Relaxed structures: Fm-3m PbTe(100) on P-4m2 CdZnTe2(100) [zincblende (110)]

4 cells of PbTe(100) on 3 of CdZnTe2(100), with [001] along [001]; the film is strained by +2.1% and −1.9% in the plane and +0.2% along its normal. The learned potential PET-MAD placed the film on the substrate, for up to three pairs of terminations. DFT then relaxed up to 6 Å on each side of the interface, with the rest of the substrate held and the rest of the film rigid, and the same atoms of each slab alone.

The interface (15 Cd, 28 Pb, 58 Te and 15 Zn atoms), relaxed in r2SCAN+rVV10:
116
Lattice="0 6.3806 0 -13.2915 0 0 0 0 56" pbc="T T F"
Te -8.863 1.645 6.539
Te -4.432 1.645 6.539
Te -0.002 1.645 6.539
Zn -11.079 2.778 7.328
Zn -6.649 2.778 7.328
Zn -2.219 2.778 7.328
Cd -13.29 0.088 8.883
Cd -8.86 0.088 8.883
Cd -4.429 0.088 8.883
Te -11.077 4.718 9.053
Te -6.646 4.718 9.053
Te -2.216 4.718 9.053
Te -8.861 1.727 11.208
Te -4.431 1.727 11.208
Te 0 1.727 11.208
Zn -11.076 3.19 11.208
Zn -6.646 3.19 11.208
Zn -2.215 3.19 11.208
Cd -8.861 0 13.423
Cd -4.431 0 13.423
Cd 0 0 13.423
Te -11.076 4.653 13.423
Te -6.646 4.653 13.423
Te -2.215 4.653 13.423
Te -8.861 1.727 15.639
Te -4.431 1.727 15.639
Te 0 1.727 15.639
Zn -11.076 3.19 15.639
Zn -6.646 3.19 15.639
Zn -2.215 3.19 15.639
Cd -8.861 0 17.854
Cd -4.431 0 17.854
Cd 0 0 17.854
Te -11.076 4.653 17.854
Te -6.646 4.653 17.854
Te -2.215 4.653 17.854
Te -8.861 1.727 20.069
Te -4.431 1.727 20.069
Te 0 1.727 20.069
Zn -11.076 3.19 20.069
Zn -6.646 3.19 20.069
Zn -2.215 3.19 20.069
Te -6.648 4.681 22.234
Cd -8.864 0.026 22.317
Cd -4.425 0.013 22.288
Cd 0 0.011 22.286
Te -11.074 4.669 22.25
Te -2.213 4.65 22.287
Te -13.248 1.743 24.512
Te -4.483 1.763 24.497
Zn -2.218 3.132 24.475
Zn -10.998 3.259 24.481
Zn -6.726 3.296 24.473
Te -8.854 1.727 24.551
Cd -13.283 5.961 26.224
Cd -4.447 5.981 26.203
Te -2.228 4.449 26.742
Te -10.984 4.563 26.73
Te -6.734 4.58 26.725
Cd -8.863 0.027 26.787
Te -8.985 0.578 29.685
Te -2.363 0.508 29.908
Pb -9.295 3.725 29.893
Pb -12.505 0.431 30.043
Pb -5.808 0.439 30.016
Pb -2.532 3.68 30.033
Te -12.407 3.607 30.079
Te -5.636 3.606 30.08
Te -9.015 3.667 33.037
Te -12.33 0.436 33.118
Te -5.72 0.436 33.105
Pb -2.435 0.484 33.065
Pb -12.404 3.625 33.132
Pb -5.701 3.626 33.109
Pb -9.063 0.466 33.198
Te -2.361 3.665 33.212
Pb -12.359 0.453 36.428
Te -9.036 0.453 36.428
Pb -5.713 0.453 36.428
Te -2.39 0.453 36.428
Te -12.359 3.643 36.428
Pb -9.036 3.643 36.428
Te -5.713 3.643 36.428
Pb -2.39 3.643 36.428
Te -12.359 0.453 39.688
Pb -9.036 0.453 39.688
Te -5.713 0.453 39.688
Pb -2.39 0.453 39.688
Pb -12.359 3.643 39.688
Te -9.036 3.643 39.688
Pb -5.713 3.643 39.688
Te -2.39 3.643 39.688
Pb -12.359 0.453 42.949
Te -9.036 0.453 42.949
Pb -5.713 0.453 42.949
Te -2.39 0.453 42.949
Te -12.359 3.643 42.949
Pb -9.036 3.643 42.949
Te -5.713 3.643 42.949
Pb -2.39 3.643 42.949
Te -12.356 0.445 46.236
Te -5.71 0.445 46.236
Te -9.033 3.635 46.236
Te -2.387 3.635 46.236
Pb -9.023 0.448 46.339
Pb -2.377 0.448 46.339
Pb -12.345 3.638 46.339
Pb -5.7 3.638 46.339
Pb -12.358 0.457 49.307
Pb -5.712 0.457 49.307
Pb -9.035 3.648 49.307
Pb -2.389 3.648 49.307
Te -9.034 0.451 49.461
Te -2.389 0.451 49.461
Te -12.357 3.641 49.461
Te -5.712 3.641 49.461

The strained slab of Fm-3m PbTe(100) alone (28 Pb and 28 Te atoms), relaxed in r2SCAN+rVV10:
56
Lattice="0 6.3806 0 -13.2915 0 0 0 0 33.6" pbc="T T F"
Te -9.012 0.468 7.03
Te -2.365 0.468 7.034
Te -12.333 3.659 7.031
Te -5.689 3.656 7.028
Pb -12.52 0.48 7.181
Pb -5.873 0.483 7.178
Pb -9.191 3.67 7.175
Pb -2.543 3.667 7.18
Pb -9.041 0.467 10.166
Pb -2.394 0.465 10.166
Pb -12.364 3.657 10.164
Pb -5.716 3.657 10.164
Te -12.357 0.462 10.254
Te -5.71 0.462 10.254
Te -9.029 3.653 10.253
Te -2.383 3.651 10.254
Pb -12.4 0.471 13.539
Te -9.077 0.471 13.539
Pb -5.754 0.471 13.539
Te -2.431 0.471 13.539
Te -12.4 3.661 13.539
Pb -9.077 3.661 13.539
Te -5.754 3.661 13.539
Pb -2.431 3.661 13.539
Te -12.4 0.471 16.799
Pb -9.077 0.471 16.799
Te -5.754 0.471 16.799
Pb -2.431 0.471 16.799
Pb -12.4 3.661 16.799
Te -9.077 3.661 16.799
Pb -5.754 3.661 16.799
Te -2.431 3.661 16.799
Pb -12.4 0.471 20.059
Te -9.077 0.471 20.059
Pb -5.754 0.471 20.059
Te -2.431 0.471 20.059
Te -12.4 3.661 20.059
Pb -9.077 3.661 20.059
Te -5.754 3.661 20.059
Pb -2.431 3.661 20.059
Te -12.397 0.463 23.347
Te -5.751 0.463 23.347
Te -9.074 3.653 23.347
Te -2.428 3.653 23.347
Pb -9.063 0.466 23.449
Pb -2.418 0.466 23.449
Pb -12.386 3.656 23.449
Pb -5.741 3.656 23.449
Pb -12.399 0.475 26.418
Pb -5.753 0.475 26.418
Pb -9.076 3.666 26.418
Pb -2.43 3.666 26.418
Te -9.075 0.469 26.572
Te -2.429 0.469 26.572
Te -12.398 3.659 26.572
Te -5.752 3.659 26.572

The interface (15 Cd, 28 Pb, 58 Te and 15 Zn atoms), relaxed in r2SCAN+rVV10:
116
Lattice="0 6.3806 0 -13.2915 0 0 0 0 57.6" pbc="T T F"
Te -11.08 4.465 7.246
Te -6.65 4.465 7.246
Te -2.219 4.465 7.246
Cd -8.865 5.92 7.965
Cd -4.434 5.92 7.965
Cd -0.004 5.92 7.965
Te -8.864 1.747 9.611
Te -4.434 1.747 9.611
Te -0.003 1.747 9.611
Zn -11.079 3.23 9.552
Zn -6.648 3.23 9.552
Zn -2.218 3.23 9.552
Cd -8.861 0 11.816
Cd -4.431 0 11.816
Cd 0 0 11.816
Te -11.076 4.653 11.816
Te -6.646 4.653 11.816
Te -2.215 4.653 11.816
Te -8.861 1.727 14.031
Te -4.431 1.727 14.031
Te 0 1.727 14.031
Zn -11.076 3.19 14.031
Zn -6.646 3.19 14.031
Zn -2.215 3.19 14.031
Cd -8.861 0 16.246
Cd -4.431 0 16.246
Cd 0 0 16.246
Te -11.076 4.653 16.246
Te -6.646 4.653 16.246
Te -2.215 4.653 16.246
Te -8.861 1.727 18.461
Te -4.431 1.727 18.461
Te 0 1.727 18.461
Zn -11.076 3.19 18.461
Zn -6.646 3.19 18.461
Zn -2.215 3.19 18.461
Cd -8.861 0 20.677
Cd -4.431 0 20.677
Cd 0 0 20.677
Te -11.076 4.653 20.677
Te -6.646 4.653 20.677
Te -2.215 4.653 20.677
Zn -2.213 3.155 22.847
Te -13.287 1.695 22.918
Te -8.858 1.692 22.929
Te -4.431 1.696 22.917
Zn -11.067 3.169 22.863
Zn -6.651 3.17 22.863
Te -11.076 4.708 25.032
Te -6.636 4.707 25.032
Te -2.21 4.625 25.052
Cd -4.393 0.022 25.217
Cd -0.026 0.023 25.219
Cd -8.857 0.059 25.267
Zn -2.211 2.691 26.79
Zn -11.103 2.809 26.798
Zn -6.603 2.801 26.791
Te -13.274 1.577 27.541
Te -4.435 1.568 27.545
Te -8.854 1.721 27.53
Te -2.165 0.02 30.798
Te -12.09 3.296 30.799
Te -5.513 3.294 30.829
Pb -12.322 0.105 30.909
Pb -5.663 0.085 30.939
Pb -2.358 3.214 30.922
Te -8.801 6.33 30.904
Pb -8.96 3.17 30.966
Pb -2.211 0.03 33.942
Te -12.141 0.067 34.003
Te -5.478 0.064 34.022
Te -8.812 3.184 34.047
Te -2.165 3.222 33.981
Pb -12.169 3.261 33.952
Pb -5.556 3.254 33.981
Pb -8.864 6.373 33.99
Pb -12.154 0.04 37.308
Te -8.832 0.04 37.308
Pb -5.509 0.04 37.308
Te -2.186 0.04 37.308
Te -12.154 3.23 37.308
Pb -8.832 3.23 37.308
Te -5.509 3.23 37.308
Pb -2.186 3.23 37.308
Te -12.154 0.04 40.569
Pb -8.832 0.04 40.569
Te -5.509 0.04 40.569
Pb -2.186 0.04 40.569
Pb -12.154 3.23 40.569
Te -8.832 3.23 40.569
Pb -5.509 3.23 40.569
Te -2.186 3.23 40.569
Pb -12.154 0.04 43.829
Te -8.832 0.04 43.829
Pb -5.509 0.04 43.829
Te -2.186 0.04 43.829
Te -12.154 3.23 43.829
Pb -8.832 3.23 43.829
Te -5.509 3.23 43.829
Pb -2.186 3.23 43.829
Te -12.151 0.032 47.117
Te -5.506 0.032 47.117
Te -8.828 3.223 47.117
Te -2.183 3.223 47.117
Pb -8.818 0.035 47.219
Pb -2.172 0.035 47.219
Pb -12.141 3.225 47.219
Pb -5.495 3.225 47.219
Pb -12.154 0.044 50.187
Pb -5.508 0.044 50.187
Pb -8.831 3.235 50.187
Pb -2.185 3.235 50.187
Te -8.83 0.038 50.342
Te -2.184 0.038 50.342
Te -12.153 3.228 50.342
Te -5.507 3.228 50.342
